Relaxed surfaces of KAlSi (P4/nmm)

Miller indices refer to the conventional cell with roughly a = 4.3 Å, c = 8.1 Å. A slab's termination, or an adsorbate's site, needn't be the most stable one. Unless it was free, the lattice is the bulk crystal's, which may come from another functional.

A (001) slab (2 Al, 2 K and 2 Si atoms), relaxed in RPBE:
6
Lattice="4.3077 0 0 0 4.3077 0 0 0 21.4509" pbc="T T F"
K 3.231 3.231 7.744
Si 1.077 1.077 9.235
Al 3.231 1.077 10.725
Al 1.077 3.231 10.725
Si 3.231 3.231 12.216
K 1.077 1.077 13.707

A (001) slab with H added as an adsorbate (4 Al, 1 H, 4 K and 4 Si atoms), relaxed in RPBE with the first 8 atoms held:
13
Lattice="4.3077 4.3077 0 -4.3077 4.3077 0 0 0 21.4509" pbc="T T F"
K -1.077 3.231 6.494
K 3.231 3.231 6.494
Si 1.077 1.077 7.985
Si 1.077 5.385 7.985
Al -1.077 1.077 9.475
Al -3.231 3.231 9.475
Al 1.077 3.231 9.475
Al -1.077 5.385 9.475
Si -1.077 3.231 10.829
Si 3.231 3.231 10.969
K 1.077 1.078 12.441
H -1.077 3.229 12.406
K 1.077 5.385 12.441

A (001) slab with OH added as an adsorbate (4 Al, 1 H, 4 K, 1 O and 4 Si atoms), relaxed in RPBE with the first 8 atoms held:
14
Lattice="4.3077 4.3077 0 -4.3077 4.3077 0 0 0 21.4509" pbc="T T F"
K -1.077 3.231 6.494
K 3.231 3.231 6.494
Si 1.077 1.077 7.985
Si 1.077 5.385 7.985
Al -1.077 1.077 9.475
Al -3.231 3.231 9.475
Al 1.077 3.231 9.475
Al -1.077 5.385 9.475
Si -1.077 3.236 10.843
Si -1.077 7.525 10.986
K 0.98 1.126 12.456
K 1.174 5.434 12.456
O -1.077 2.99 12.686
H -1.077 3.814 13.212

A (001) slab with OH added as an adsorbate (4 Al, 1 H, 4 K, 1 O and 4 Si atoms), relaxed in RPBE with the first 8 atoms held:
14
Lattice="4.3077 4.3077 0 -4.3077 4.3077 0 0 0 21.4509" pbc="T T F"
K -1.077 3.231 6.494
K 3.231 3.231 6.494
Si 1.077 1.077 7.985
Si 1.077 5.385 7.985
Al -1.077 1.077 9.475
Al -3.231 3.231 9.475
Al 1.077 3.231 9.475
Al -1.077 5.385 9.475
Si -1.077 3.215 10.947
Si 3.231 3.243 10.889
K -3.056 5.366 13.106
K 0.902 5.366 13.106
O -1.077 6.116 14.494
H -1.077 6.267 15.451

A (001) slab with OH added as an adsorbate (4 Al, 1 H, 4 K, 1 O and 4 Si atoms), relaxed in RPBE with the first 8 atoms held:
14
Lattice="4.3077 4.3077 0 -4.3077 4.3077 0 0 0 21.4509" pbc="T T F"
K -1.077 3.231 6.494
K 3.231 3.231 6.494
Si 1.077 1.077 7.985
Si 1.077 5.385 7.985
Al -1.077 1.077 9.475
Al -3.231 3.231 9.475
Al 1.077 3.231 9.475
Al -1.077 5.385 9.475
Si -1.082 3.236 10.856
Si -1.069 7.531 10.967
K 1.016 1.138 13.015
K 1.209 5.253 13.187
O -0.644 2.798 14.21
H -0.739 2.893 15.173
